Relaxed surfaces of Nd2Nb3Si4 (P21/c)

Miller indices refer to the conventional cell with roughly a = 7.2 Å, b = 7.2 Å, c = 7.0 Å, beta = 108.8°. A slab's termination, or an adsorbate's site, needn't be the most stable one. Unless it was free, the lattice is the bulk crystal's, which may come from another functional.

A (100) slab with Nd8Si4 beyond the crystal's formula (6 Nb, 12 Nd and 12 Si atoms), relaxed in r2SCAN:
30
Lattice="7.0149 0 0 0 7.1653 0 0 0 25.8319" pbc="T T F"
Nd 4.726 1.308 7.445
Nd 1.219 2.275 7.445
Nd 5.877 4.801 8.1
Nd 2.369 5.947 8.1
Si 7.001 0.204 9.079
Si 3.494 3.379 9.079
Si 1.282 3.935 10.056
Si 4.79 6.813 10.056
Nd 2.403 1.209 10.787
Nd 5.91 2.374 10.787
Nb 3.513 4.864 11.305
Nb 0.006 5.884 11.305
Nb 4.716 0 12.916
Si 0.322 0.881 12.892
Si 3.829 2.701 12.892
Nb 1.208 3.583 12.916
Si 5.602 4.464 12.94
Si 2.095 6.284 12.94
Nb 2.411 1.281 14.527
Nb 5.918 2.301 14.527
Nd 3.521 4.791 15.044
Nd 0.014 5.957 15.044
Si 4.642 0.352 15.776
Si 1.134 3.231 15.776
Si 5.938 3.786 16.753
Si 2.43 6.962 16.753
Nd 0.047 1.218 17.732
Nd 3.555 2.365 17.732
Nd 1.198 4.89 18.386
Nd 4.705 5.858 18.386

A (100) slab with Nb2Nd8Si4 beyond the crystal's formula (8 Nb, 12 Nd and 12 Si atoms), relaxed in r2SCAN:
32
Lattice="7.0149 0 0 0 7.1653 0 0 0 26.5486" pbc="T T F"
Nd 2.479 1.284 7.745
Nd 5.986 2.299 7.745
Nd 3.453 4.85 7.823
Nd 6.961 5.898 7.823
Si 0.359 0.928 9.838
Si 3.867 2.655 9.838
Si 5.635 4.419 9.854
Si 2.128 6.329 9.854
Nb 4.717 0.063 9.96
Nb 1.209 3.519 9.96
Nb 2.437 1.269 11.519
Nb 5.945 2.314 11.519
Nd 3.53 4.784 11.972
Nd 0.022 5.964 11.972
Si 4.654 0.296 12.706
Si 1.146 3.287 12.706
Si 5.986 3.878 13.842
Si 2.479 6.87 13.842
Nd 0.095 1.201 14.576
Nd 3.603 2.382 14.576
Nb 1.187 4.852 15.03
Nb 4.695 5.896 15.03
Nb 5.923 3.646 16.589
Nb 2.415 7.102 16.589
Si 5.004 0.837 16.695
Si 1.497 2.746 16.695
Si 3.265 4.511 16.711
Si 6.773 6.237 16.711
Nd 0.171 1.267 18.725
Nd 3.679 2.316 18.725
Nd 1.146 4.867 18.804
Nd 4.653 5.881 18.804

A (100) slab with Nd4Si8 beyond the crystal's formula (6 Nb, 8 Nd and 16 Si atoms), relaxed in r2SCAN:
30
Lattice="7.0149 0 0 0 7.1653 0 0 0 25.8319" pbc="T T F"
Si 4.713 0.989 8.202
Si 1.206 2.594 8.202
Nd 5.961 4.711 8.212
Nd 2.453 6.037 8.212
Si 6.946 0.263 8.918
Si 3.439 3.32 8.918
Si 1.247 4.013 10.173
Si 4.755 6.735 10.173
Nd 2.377 1.246 10.784
Nd 5.884 2.337 10.784
Nb 3.49 4.802 11.278
Nb 6.997 5.946 11.278
Nb 4.716 0 12.916
Si 0.326 0.899 12.92
Si 3.833 2.684 12.92
Nb 1.208 3.583 12.916
Si 5.598 4.481 12.911
Si 2.09 6.267 12.911
Nb 2.434 1.219 14.554
Nb 5.941 2.364 14.554
Nd 3.547 4.828 15.048
Nd 0.04 5.92 15.048
Si 4.677 0.43 15.659
Si 1.169 3.153 15.659
Si 5.993 3.845 16.913
Si 2.485 6.903 16.913
Nd 6.978 1.129 17.619
Nd 3.471 2.454 17.619
Si 1.211 4.572 17.63
Si 4.718 6.176 17.63

A (100) slab (12 Nb, 8 Nd and 16 Si atoms), relaxed in r2SCAN:
36
Lattice="7.0149 0 0 0 7.1653 0 0 0 27.8691" pbc="T T F"
Si 1.398 3.992 7.864
Si 4.905 6.756 7.864
Nd 2.433 1.173 8.278
Nd 5.941 2.41 8.278
Nb 3.486 4.899 8.999
Nb 6.993 5.849 8.999
Si 0.342 0.918 10.462
Si 3.85 2.665 10.462
Nb 4.724 0.006 10.603
Nb 1.217 3.577 10.603
Si 5.608 4.434 10.574
Si 2.101 6.314 10.574
Nb 2.432 1.275 12.144
Nb 5.94 2.307 12.144
Nd 3.535 4.777 12.669
Nd 0.028 5.971 12.669
Si 4.644 0.297 13.344
Si 1.136 3.286 13.344
Si 5.996 3.88 14.525
Si 2.489 6.868 14.525
Nd 0.09 1.194 15.2
Nd 3.597 2.389 15.2
Nb 1.193 4.858 15.726
Nb 4.7 5.89 15.726
Si 5.031 0.851 17.295
Si 1.524 2.732 17.295
Nb 5.915 3.588 17.267
Nb 2.408 7.16 17.267
Si 3.282 4.501 17.407
Si 6.79 6.247 17.407
Nb 0.139 1.316 18.87
Nb 3.646 2.267 18.87
Nd 1.191 4.755 19.591
Nd 4.699 5.993 19.591
Si 2.227 0.409 20.005
Si 5.734 3.173 20.005

A (100) slab with Nd4Si4 beyond the crystal's formula (24 Nb, 20 Nd and 36 Si atoms), relaxed in r2SCAN:
80
Lattice="7.0149 0 0 0 14.3307 0 0 0 31.5891" pbc="T T F"
Nd 5.88 11.856 7.859
Nd 2.373 13.232 7.863
Si 6.843 0.17 8.433
Si 3.337 10.584 8.431
Si 1.269 11.023 9.625
Si 4.779 14.06 9.63
Si 1.379 4.163 9.711
Si 4.884 6.578 9.707
Nd 2.431 8.227 10.145
Nd 2.337 1.385 10.22
Nd 5.942 2.517 10.156
Nd 5.84 9.364 10.208
Nb 3.511 12.024 10.754
Nb 0.007 13.061 10.757
Nb 3.467 4.887 10.944
Nb 6.971 5.849 10.941
Si 0.315 0.934 12.336
Si 3.819 9.821 12.325
Nb 4.727 0.011 12.379
Si 3.859 2.674 12.378
Si 0.347 8.065 12.366
Nb 1.217 10.743 12.365
Si 5.613 11.595 12.365
Si 2.106 13.491 12.37
Nb 1.213 3.575 12.499
Si 5.6 4.429 12.511
Si 2.091 6.309 12.504
Nb 4.716 7.165 12.482
Nb 2.416 1.26 14.015
Nb 2.43 8.441 14.024
Nb 5.92 9.493 13.99
Nb 5.943 2.302 14.051
Nd 3.534 11.96 14.478
Nd 0.027 13.142 14.482
Nd 3.534 4.764 14.579
Nd 0.026 5.959 14.577
Si 4.644 0.298 15.201
Si 1.137 3.269 15.241
Si 4.641 7.458 15.2
Si 1.134 10.469 15.157
Si 5.995 11.062 16.348
Si 5.999 3.861 16.432
Si 2.491 6.873 16.389
Si 2.489 14.032 16.388
Nd 0.091 8.372 17.013
Nd 3.599 9.567 17.01
Nd 0.091 1.189 17.107
Nd 3.598 2.37 17.111
Nb 1.19 12.029 17.538
Nb 1.212 4.838 17.599
Nb 4.702 5.89 17.565
Nb 4.716 13.071 17.574
Nb 2.416 7.166 19.107
Si 5.041 8.022 19.085
Si 1.532 9.902 19.079
Nb 5.92 10.755 19.09
Si 5.026 0.84 19.219
Si 1.519 2.736 19.224
Nb 5.915 3.588 19.224
Si 6.785 6.266 19.223
Si 3.274 11.657 19.211
Nb 2.405 14.32 19.21
Si 3.313 4.51 19.264
Si 6.818 13.396 19.253
Nb 0.161 8.482 20.648
Nb 3.666 9.444 20.646
Nb 0.11 1.269 20.833
Nb 3.621 2.307 20.835
Nd 1.292 4.967 21.381
Nd 4.701 6.103 21.444
Nd 1.19 11.814 21.433
Nd 4.795 12.946 21.369
Si 2.249 7.752 21.882
Si 5.753 10.168 21.878
Si 2.353 0.271 21.959
Si 5.863 3.307 21.964
Si 3.795 3.747 23.158
Si 0.289 14.161 23.156
Nd 4.759 1.099 23.726
Nd 1.252 2.475 23.73

A (100) slab with Nd8Si10 beyond the crystal's formula (24 Nb, 24 Nd and 42 Si atoms), relaxed in r2SCAN:
90
Lattice="7.1653 0 0 0 14.0298 0 0 0 35.8135" pbc="T T F"
Nd 4.623 8.092 9.884
Si 1.171 9.593 9.872
Nd 6.057 11.656 9.879
Nd 4.55 1.146 9.995
Nd 6.227 4.621 10.003
Si 0.07 0.247 10.507
Si 3.497 3.827 10.458
Si 0.207 7.28 10.487
Si 3.403 10.625 10.571
Si 6.777 2.231 11.766
Si 4.005 5.764 11.751
Si 6.77 9.274 11.774
Si 3.927 12.749 11.768
Nd 2.303 1.145 12.383
Nd 1.296 4.659 12.382
Nd 2.339 8.157 12.409
Nd 1.221 11.679 12.368
Nb 5.885 0.012 12.927
Nb 4.842 3.511 12.916
Nb 5.942 7.033 12.914
Nb 4.826 10.527 12.903
Si 4.439 1.407 14.542
Nb 7.164 2.294 14.521
Si 2.686 3.185 14.503
Si 6.31 4.907 14.533
Nb 3.604 5.795 14.512
Si 0.914 6.683 14.52
Si 4.463 8.416 14.543
Nb 0.002 9.307 14.521
Si 2.67 10.201 14.511
Si 6.285 11.93 14.542
Nb 3.578 12.813 14.512
Si 0.892 13.712 14.507
Nb 2.321 1.093 16.142
Nb 1.261 4.593 16.147
Nb 2.33 8.107 16.148
Nb 1.248 11.614 16.14
Nd 4.793 3.479 16.638
Nd 5.962 6.983 16.641
Nd 4.785 10.494 16.638
Nd 5.958 14.001 16.643
Si 0.299 2.365 17.314
Si 3.288 5.871 17.313
Si 0.297 9.38 17.317
Si 3.283 12.892 17.307
Si 3.882 1.021 18.506
Si 6.868 4.533 18.496
Si 3.877 8.041 18.5
Si 6.867 11.547 18.5
Nd 2.38 3.419 19.176
Nd 1.203 6.93 19.173
Nd 2.373 10.433 19.176
Nd 1.208 13.941 19.171
Nb 5.917 2.299 19.674
Nb 4.835 5.806 19.666
Nb 5.904 9.319 19.667
Nb 4.844 12.819 19.672
Si 6.273 0.2 21.307
Nb 3.587 1.1 21.302
Si 0.88 1.982 21.272
Si 4.495 3.712 21.303
Nb 7.163 4.606 21.292
Si 2.702 5.497 21.27
Si 6.251 7.23 21.293
Nb 3.561 8.117 21.301
Si 0.855 9.005 21.281
Si 4.48 10.728 21.31
Nb 0.002 11.619 21.292
Si 2.726 12.506 21.272
Nb 2.34 3.386 22.911
Nb 1.223 6.88 22.9
Nb 2.324 10.402 22.898
Nb 1.281 13.901 22.886
Nd 5.944 2.234 23.445
Nd 4.826 5.756 23.404
Nd 5.869 9.254 23.432
Nd 4.862 12.768 23.431
Si 3.238 1.164 24.045
Si 0.395 4.639 24.039
Si 0.389 11.682 24.048
Si 3.16 8.149 24.063
Si 3.762 3.288 25.242
Si 6.959 6.633 25.326
Si 7.095 13.666 25.306
Si 3.668 10.085 25.355
Nd 0.939 9.292 25.81
Nd 2.615 12.766 25.819
Nd 1.109 2.257 25.934
Si 5.994 4.319 25.941
Nd 2.542 5.82 25.929

A (100) slab with Nd2Si2 beyond the crystal's formula (24 Nb, 18 Nd and 34 Si atoms), relaxed in r2SCAN:
76
Lattice="10.0275 0 0 0.2127 10.0253 0 0 0 31.5891" pbc="T T F"
Nd 0.766 7.269 7.956
Si 0.075 0.01 8.617
Si 8.26 1.2 9.599
Si 3.196 6.29 9.601
Si 3.935 1.908 9.723
Si 8.802 6.689 9.816
Nd 0.997 2.477 10.114
Nd 7.608 4.032 10.145
Nd 6.008 7.447 10.138
Nd 2.819 9.237 10.196
Nb 9.338 9.074 10.791
Nb 6.005 0.926 10.867
Nb 4.131 4.179 10.863
Nb 0.995 5.961 10.927
Si 9.689 4.102 12.323
Si 5.999 5.411 12.324
Si 4.839 9.155 12.341
Si 0.889 0.417 12.355
Nb 8.421 1.632 12.418
Si 5.953 2.919 12.442
Si 2.165 4.107 12.446
Nb 3.508 6.664 12.437
Si 1.1 7.957 12.447
Si 7.32 9.109 12.422
Nb 3.398 1.647 12.457
Nb 8.504 6.611 12.471
Nb 0.89 2.392 14.018
Nb 7.715 4.166 14.006
Nb 6.019 7.396 14.006
Nb 2.834 9.185 14.021
Nd 5.897 0.819 14.52
Nd 4.283 4.162 14.53
Nd 0.976 5.832 14.535
Nd 9.401 9.172 14.528
Si 3.15 1.494 15.203
Si 8.577 1.904 15.198
Si 8.262 6.502 15.211
Si 3.673 6.914 15.2
Si 6.653 3.025 16.392
Si 2.052 3.435 16.386
Si 1.741 8.04 16.389
Si 7.18 8.453 16.378
Nd 0.919 0.767 17.059
Nd 9.333 4.11 17.069
Nd 6.041 5.782 17.061
Nd 4.439 9.122 17.054
Nb 7.515 0.763 17.583
Nb 4.312 2.537 17.571
Nb 2.581 5.769 17.568
Nb 9.424 7.559 17.583
Si 3.037 0.822 19.143
Si 9.277 2.01 19.147
Nb 1.805 3.282 19.132
Si 4.315 6.997 19.142
Nb 6.938 8.343 19.118
Nb 6.809 3.296 19.171
Si 4.313 4.512 19.234
Si 0.576 5.8 19.248
Si 8.123 5.845 19.167
Nb 1.907 8.29 19.152
Si 5.541 0.826 19.266
Si 9.443 9.543 19.265
Nb 1.072 0.75 20.726
Nb 9.225 4.003 20.722
Nb 4.42 8.993 20.662
Nb 6.104 5.88 20.798
Nd 7.622 0.897 21.444
Nd 2.596 5.717 21.393
Nd 4.206 2.451 21.475
Nd 9.435 7.507 21.451
Si 6.641 8.265 21.773
Si 1.267 3.02 21.866
Si 6.97 3.729 21.991
Si 2.219 8.664 21.988
Si 5.127 4.919 22.972
Nd 4.649 7.685 23.633

A (100) slab with Si2 beyond the crystal's formula (24 Nb, 16 Nd and 34 Si atoms), relaxed in r2SCAN:
74
Lattice="7.1653 0 0 0 14.0298 0 0 0 30.2686" pbc="T T F"
Si 3.573 10.615 8.038
Si 4.02 12.705 8.975
Si 6.749 2.106 9.083
Si 3.994 5.609 9.069
Si 6.748 9.071 9.073
Nd 2.44 8.13 9.37
Nd 1.128 11.607 9.436
Nd 2.397 1.098 9.48
Nd 1.164 4.582 9.47
Nb 5.825 0.017 10.216
Nb 4.903 3.532 10.211
Nb 5.861 7.017 10.22
Nb 4.889 10.525 10.19
Si 0.927 6.677 11.647
Si 2.661 3.17 11.667
Si 2.651 10.174 11.68
Si 0.909 13.697 11.654
Si 4.428 1.416 11.783
Nb 0.009 2.306 11.815
Si 6.316 4.917 11.787
Nb 3.58 5.799 11.809
Si 4.422 8.408 11.764
Nb 0.021 9.293 11.802
Si 6.316 11.934 11.785
Nb 3.584 12.819 11.775
Nb 2.299 1.079 13.345
Nb 2.307 8.086 13.341
Nb 1.273 11.606 13.341
Nb 1.278 4.586 13.351
Nd 4.775 3.477 13.883
Nd 5.975 6.987 13.875
Nd 4.773 10.492 13.865
Nd 5.967 14.005 13.869
Si 0.299 2.375 14.55
Si 3.288 5.881 14.543
Si 0.293 9.389 14.534
Si 3.287 12.894 14.53
Si 3.879 1.019 15.739
Si 6.873 4.523 15.735
Si 3.877 8.031 15.725
Si 6.866 11.538 15.719
Nd 2.393 3.42 16.403
Nd 1.191 6.926 16.394
Nd 2.39 10.436 16.386
Nd 1.198 13.938 16.4
Nb 5.892 2.306 16.928
Nb 4.858 5.826 16.927
Nb 5.887 9.326 16.917
Nb 4.866 12.833 16.923
Nb 3.581 1.094 18.493
Si 0.85 1.978 18.484
Nb 7.144 4.619 18.466
Si 2.743 5.504 18.505
Nb 3.585 8.113 18.459
Si 0.849 8.995 18.481
Nb 7.157 11.606 18.453
Si 2.737 12.497 18.485
Si 6.256 0.215 18.615
Si 4.514 3.739 18.588
Si 6.238 7.235 18.621
Si 4.504 10.743 18.601
Nb 1.304 6.896 20.049
Nb 2.277 3.387 20.079
Nb 2.262 10.381 20.057
Nb 1.34 13.895 20.052
Nd 6.037 2.306 20.833
Nd 6.002 9.33 20.798
Nd 4.768 12.814 20.789
Nd 4.725 5.782 20.898
Si 0.418 4.841 21.195
Si 3.172 8.304 21.199
Si 0.416 11.806 21.185
Si 3.146 1.208 21.294
Si 3.592 3.297 22.23

A (100) slab with Nd4Si4 beyond the crystal's formula (12 Nb, 12 Nd and 20 Si atoms), relaxed in r2SCAN:
44
Lattice="7.0149 0 0 0 7.1653 0 0 0 31.5891" pbc="T T F"
Nd 5.891 4.563 7.862
Nd 2.383 6.185 7.862
Si 6.732 0.106 8.379
Si 3.224 3.477 8.379
Si 1.267 3.975 9.648
Si 4.774 6.773 9.648
Nd 2.35 1.271 10.271
Nd 5.857 2.312 10.271
Nb 3.496 4.842 10.811
Nb 7.004 5.906 10.811
Si 0.322 0.903 12.394
Si 3.829 2.68 12.394
Nb 1.216 3.588 12.406
Si 5.612 4.444 12.427
Si 2.105 6.304 12.427
Nb 4.723 7.16 12.406
Nb 2.418 1.258 14.031
Nb 5.925 2.325 14.031
Nd 3.537 4.788 14.528
Nd 0.03 5.96 14.528
Si 4.648 0.298 15.202
Si 1.141 3.285 15.202
Si 5.991 3.88 16.387
Si 2.484 6.868 16.387
Nd 0.087 1.205 17.062
Nd 3.595 2.378 17.062
Nb 1.207 4.841 17.558
Nb 4.714 5.907 17.558
Nb 2.409 0.005 19.183
Si 5.027 0.861 19.162
Si 1.52 2.722 19.162
Nb 5.917 3.577 19.183
Si 3.303 4.486 19.195
Si 6.811 6.262 19.195
Nb 0.128 1.259 20.778
Nb 3.636 2.323 20.778
Nd 1.275 4.854 21.318
Nd 4.782 5.894 21.318
Si 2.358 0.393 21.941
Si 5.866 3.19 21.941
Si 3.908 3.689 23.21
Si 0.4 7.059 23.21
Nd 4.749 0.981 23.727
Nd 1.242 2.602 23.727

A (100) slab with Nb5Si4 beyond the crystal's formula (26 Nb, 14 Nd and 32 Si atoms), relaxed in r2SCAN:
72
Lattice="7.1653 0 0 0 14.0298 0 0 0 27.8691" pbc="T T F"
Si 6.679 2.058 7.856
Si 4.025 5.692 7.865
Si 6.96 9.413 7.982
Si 3.634 12.478 7.953
Nd 2.289 0.995 8.232
Nd 1.162 4.587 8.244
Nd 2.472 8.203 8.277
Nb 1.239 11.486 8.918
Nb 5.766 13.898 8.944
Nb 4.876 3.548 8.953
Nb 5.914 7.162 8.964
Nb 4.914 10.574 9.047
Si 2.646 3.149 10.408
Si 0.942 6.698 10.429
Si 4.413 1.386 10.502
Si 6.306 4.952 10.519
Si 0.861 13.656 10.452
Nb 7.146 2.282 10.554
Nb 3.594 5.813 10.574
Si 4.467 8.442 10.585
Si 2.709 10.184 10.568
Si 6.318 11.922 10.621
Nb 3.524 12.792 10.635
Nb 0.044 9.347 10.665
Nb 2.29 1.05 12.101
Nb 1.271 4.589 12.093
Nb 2.326 8.088 12.164
Nb 1.258 11.621 12.231
Nd 4.77 3.476 12.604
Nd 5.983 6.992 12.658
Nd 4.791 10.495 12.72
Nd 5.95 14.014 12.654
Si 0.288 2.371 13.284
Si 3.286 5.873 13.327
Si 0.309 9.384 13.401
Si 3.292 12.892 13.368
Si 3.873 1.021 14.501
Si 6.856 4.529 14.469
Si 3.879 8.04 14.542
Si 6.877 11.542 14.585
Nd 2.374 3.417 15.149
Nd 1.183 6.921 15.211
Nd 1.215 13.929 15.215
Nd 2.395 10.437 15.265
Nb 5.908 2.291 15.638
Nb 4.839 5.825 15.705
Nb 5.894 9.324 15.776
Nb 4.876 12.862 15.768
Nb 3.642 1.12 17.234
Si 0.848 1.99 17.248
Nb 7.121 4.565 17.204
Si 4.457 3.729 17.301
Si 2.698 5.47 17.284
Nb 3.572 8.099 17.295
Si 0.859 8.96 17.35
Nb 0.019 11.631 17.315
Si 6.304 0.256 17.417
Si 6.223 7.215 17.44
Si 2.752 12.526 17.367
Si 4.519 10.764 17.461
Nb 2.251 3.338 18.822
Nb 1.399 0.015 18.925
Nb 1.251 6.751 18.905
Nb 2.289 10.365 18.916
Nb 5.926 2.426 18.951
Nd 4.693 5.709 19.592
Nd 6.003 9.326 19.625
Nd 4.876 12.917 19.637
Si 3.532 1.434 19.916
Si 0.206 4.499 19.887
Si 3.141 8.221 20.004
Si 0.486 11.854 20.013

A (100) slab with Nd6Si6 beyond the crystal's formula (24 Nb, 22 Nd and 38 Si atoms), relaxed in r2SCAN:
84
Lattice="7.0149 0 0 0 14.3307 0 0 0 31.5891" pbc="T T F"
Nd 5.893 11.819 7.843
Nd 5.768 5.067 7.918
Nd 2.389 13.332 7.861
Si 6.782 0.132 8.422
Si 3.295 10.646 8.39
Si 3.392 3.597 8.523
Si 1.273 4.11 9.56
Si 1.27 11.068 9.608
Si 4.777 13.986 9.649
Si 4.872 6.807 9.843
Nd 2.321 1.323 10.227
Nd 5.875 2.366 10.226
Nd 2.412 8.319 10.171
Nd 5.869 9.473 10.251
Nb 3.485 4.857 10.811
Nb 3.502 12.011 10.782
Nb 0.002 13.048 10.781
Nb 6.991 5.864 10.941
Nb 4.722 0 12.39
Si 0.314 0.914 12.367
Si 3.823 2.674 12.396
Nb 1.195 3.588 12.422
Si 0.359 8.081 12.371
Si 3.824 9.843 12.356
Nb 1.221 10.756 12.38
Si 5.61 11.614 12.411
Si 2.105 13.482 12.397
Si 5.59 4.424 12.464
Si 2.114 6.314 12.461
Nb 4.736 7.191 12.479
Nb 2.409 1.257 14.023
Nb 5.927 2.313 14.04
Nb 2.434 8.435 14.024
Nb 5.929 9.491 14.012
Nd 3.528 4.778 14.546
Nd 0.031 5.961 14.542
Nd 3.535 11.956 14.507
Nd 0.033 13.134 14.511
Si 4.643 0.296 15.198
Si 1.135 3.277 15.212
Si 4.65 7.46 15.213
Si 1.14 10.46 15.185
Si 5.992 3.871 16.404
Si 2.482 6.871 16.376
Si 5.997 11.053 16.377
Si 2.489 14.035 16.391
Nd 0.087 8.37 17.047
Nd 3.604 9.553 17.043
Nd 0.084 1.196 17.078
Nd 3.598 2.374 17.082
Nb 1.205 12.018 17.549
Nb 1.203 4.84 17.577
Nb 4.699 5.896 17.565
Nb 4.723 13.074 17.566
Nb 2.396 7.139 19.11
Si 5.018 8.017 19.128
Si 1.542 9.907 19.125
Nb 2.41 0 19.199
Si 5.027 0.849 19.192
Si 1.522 2.717 19.178
Nb 5.911 3.575 19.209
Si 3.308 4.487 19.233
Si 6.773 6.249 19.219
Nb 5.937 10.742 19.167
Si 3.309 11.656 19.193
Si 6.818 13.417 19.222
Nb 0.141 8.466 20.648
Nb 0.115 1.283 20.808
Nb 3.63 2.32 20.807
Nb 3.647 9.474 20.778
Nd 1.263 4.858 21.338
Nd 4.721 6.011 21.418
Nd 1.257 11.964 21.363
Nd 4.811 13.008 21.362
Si 2.26 7.524 21.746
Si 2.355 0.345 21.94
Si 5.862 3.263 21.982
Si 5.859 10.22 22.029
Si 3.74 10.734 23.066
Si 3.837 3.685 23.199
Si 0.35 14.199 23.168
Nd 4.743 0.999 23.728
Nd 1.24 2.512 23.746
Nd 1.364 9.264 23.671

A (100) slab with Nd4Si2 beyond the crystal's formula (24 Nb, 20 Nd and 34 Si atoms), relaxed in r2SCAN:
78
Lattice="7.0149 0 0 0 14.3307 0 0 0 31.5891" pbc="T T F"
Nd 5.899 12.12 7.901
Nd 2.495 13.328 7.971
Si 3.447 10.684 8.463
Si 1.29 11.089 9.595
Si 1.373 4.093 9.692
Si 4.883 6.605 9.715
Si 4.786 14.043 9.705
Nd 2.439 8.271 10.126
Nd 5.94 2.478 10.161
Nd 5.841 9.41 10.178
Nd 2.408 1.362 10.294
Nb 3.489 12.031 10.816
Nb 7.012 13.065 10.798
Nb 3.471 4.878 10.921
Nb 6.977 5.825 10.907
Si 0.317 0.941 12.334
Si 0.344 8.06 12.335
Si 3.823 9.813 12.327
Nb 4.719 0.027 12.413
Si 3.869 2.689 12.402
Nb 1.211 10.744 12.353
Si 5.609 11.594 12.377
Si 2.099 13.493 12.411
Nb 1.214 3.578 12.491
Si 5.601 4.429 12.494
Si 2.093 6.309 12.472
Nb 4.715 7.161 12.473
Nb 2.419 1.267 14.026
Nb 2.423 8.431 14.014
Nb 5.927 9.48 13.984
Nb 5.945 2.305 14.053
Nd 3.536 11.951 14.493
Nd 0.018 13.14 14.493
Nd 3.532 4.772 14.573
Nd 0.03 5.96 14.563
Si 4.644 0.298 15.203
Si 1.141 3.28 15.241
Si 4.642 7.457 15.196
Si 1.13 10.463 15.151
Si 5.992 11.051 16.348
Si 6.003 3.868 16.438
Si 2.49 6.873 16.393
Si 2.488 14.032 16.386
Nd 0.088 8.371 17.026
Nd 3.6 9.558 17.017
Nd 0.099 1.19 17.096
Nd 3.596 2.379 17.096
Nb 1.187 12.026 17.536
Nb 1.205 4.851 17.605
Nb 4.709 5.899 17.576
Nb 4.713 13.063 17.563
Nb 2.417 7.169 19.116
Si 5.039 8.021 19.117
Si 1.531 9.902 19.095
Nb 5.918 10.753 19.098
Si 5.033 0.838 19.178
Si 1.523 2.737 19.212
Nb 5.921 3.586 19.236
Si 3.263 11.642 19.187
Nb 2.413 14.304 19.176
Si 3.309 4.518 19.262
Si 6.788 6.271 19.254
Si 6.815 13.39 19.255
Nb 0.155 8.506 20.682
Nb 3.661 9.453 20.668
Nb 0.12 1.266 20.791
Nb 3.643 2.3 20.773
Nd 4.724 12.969 21.295
Nd 1.291 4.921 21.412
Nd 1.192 11.853 21.428
Nd 4.693 6.06 21.463
Si 2.346 0.288 21.884
Si 2.25 7.726 21.874
Si 5.76 10.238 21.897
Si 5.843 3.242 21.994
Si 3.686 3.647 23.126
Nd 4.637 1.003 23.618
Nd 1.233 2.211 23.688

A (100) slab with Nd2 beyond the crystal's formula (24 Nb, 18 Nd and 32 Si atoms), relaxed in r2SCAN:
74
Lattice="7.1653 0 0 0 14.0298 0 0 0 31.5891" pbc="T T F"
Nd 5.841 11.688 8.106
Si 6.695 9.237 9.622
Si 6.732 2.137 9.669
Si 3.999 5.665 9.722
Si 3.895 12.686 9.776
Nd 2.342 1.091 10.13
Nd 1.173 4.597 10.134
Nd 2.381 8.118 10.15
Nd 1.267 11.56 10.303
Nb 4.908 3.553 10.838
Nb 5.916 14.008 10.798
Nb 5.848 7.075 10.852
Nb 4.872 10.56 10.941
Si 2.671 3.164 12.303
Si 0.916 6.685 12.315
Si 4.451 1.399 12.381
Nb 0.011 2.303 12.433
Si 6.317 4.939 12.418
Si 4.418 8.415 12.444
Si 2.66 10.157 12.396
Si 0.91 13.704 12.355
Nb 3.572 5.805 12.455
Nb 7.156 9.313 12.452
Si 6.324 11.94 12.472
Nb 3.569 12.81 12.455
Nb 2.325 1.088 13.994
Nb 1.279 4.586 13.985
Nb 2.3 8.08 14.029
Nb 1.264 11.599 14.046
Nd 4.785 3.479 14.502
Nd 5.976 6.99 14.525
Nd 5.963 14.017 14.531
Nd 4.775 10.491 14.551
Si 0.302 2.378 15.183
Si 3.293 5.877 15.202
Si 0.291 9.381 15.218
Si 3.288 12.895 15.209
Si 3.878 1.018 16.38
Si 6.874 4.531 16.371
Si 3.872 8.036 16.387
Si 6.864 11.535 16.406
Nd 2.39 3.422 17.038
Nd 1.189 6.923 17.064
Nd 2.381 10.434 17.088
Nd 1.202 13.925 17.058
Nb 5.901 2.314 17.543
Nb 4.865 5.832 17.56
Nb 5.886 9.327 17.604
Nb 4.84 12.825 17.596
Nb 3.596 1.103 19.135
Si 0.842 1.972 19.117
Nb 0.01 4.6 19.137
Si 2.748 5.497 19.145
Nb 3.593 8.108 19.135
Si 6.255 0.209 19.235
Si 4.506 3.756 19.193
Si 0.848 8.974 19.171
Nb 7.155 11.61 19.156
Si 2.714 12.513 19.208
Si 6.249 7.228 19.274
Si 4.494 10.748 19.286
Nb 2.293 3.352 20.648
Nb 1.317 6.838 20.737
Nb 2.257 10.36 20.751
Nb 1.249 13.934 20.791
Nd 5.898 2.353 21.286
Nd 4.785 5.795 21.439
Nd 5.993 9.316 21.455
Nd 4.823 12.822 21.459
Si 3.271 1.226 21.814
Si 3.167 8.248 21.867
Si 0.434 11.776 21.92
Si 0.47 4.676 21.967
Nd 1.325 2.224 23.483
